Relaxed point defects in SrPd2As2 (I4/mmm)

Each is one defect in a periodic cell, named by the atoms that it adds and removes. Nearby atoms may have rearranged, and its site needn't be the most stable one. Unless it was free, the lattice is the bulk crystal's, which may come from another functional.

One interstitial H atom (As16HPd16Sr8), relaxed in r2SCAN with the lattice free:
41
Lattice="-8.8051 0.0005 -0.0004 -0.0005 -8.7837 0.0003 0.0004 0.0004 10.335" pbc="T T T"
As -2.225 -6.571 1.215
As -2.225 -2.218 1.213
As -6.627 -6.605 1.25
As -6.626 -2.18 1.253
Pd -2.225 -0.004 2.441
Pd -0.026 -2.196 2.55
Pd -4.427 -6.593 2.551
Pd -0.024 -6.594 2.55
Pd -6.623 -4.393 2.553
Pd -2.221 -4.394 2.552
Pd -4.424 -2.197 2.55
Pd -6.625 -8.78 2.761
As -4.305 -0.003 3.838
As -0.142 -0.003 3.837
As -4.419 -4.395 3.868
As -0.024 -4.395 3.867
H -6.655 -0.003 4.374
Sr -2.223 -6.567 5.144
Sr -2.223 -2.222 5.145
Sr -6.625 -6.516 5.17
Sr -6.625 -2.271 5.168
As -4.42 -4.394 6.425
As -0.022 -4.394 6.424
As -4.422 -0.002 6.414
As -0.024 -0.002 6.417
Pd -4.426 -6.6 7.73
Pd -0.021 -6.599 7.731
Pd -2.22 -4.395 7.731
Pd -4.428 -2.187 7.73
Pd -0.02 -2.189 7.731
Pd -6.625 -0.004 7.698
Pd -2.224 -0.002 7.691
Pd -6.623 -4.394 7.762
As -6.626 -6.598 9.04
As -2.224 -6.595 9.019
As -6.626 -2.19 9.043
As -2.224 -2.193 9.017
Sr -4.433 -4.394 10.307
Sr -0.013 -4.394 10.307
Sr -8.804 -0.002 10.307
Sr -4.449 -0.002 10.308
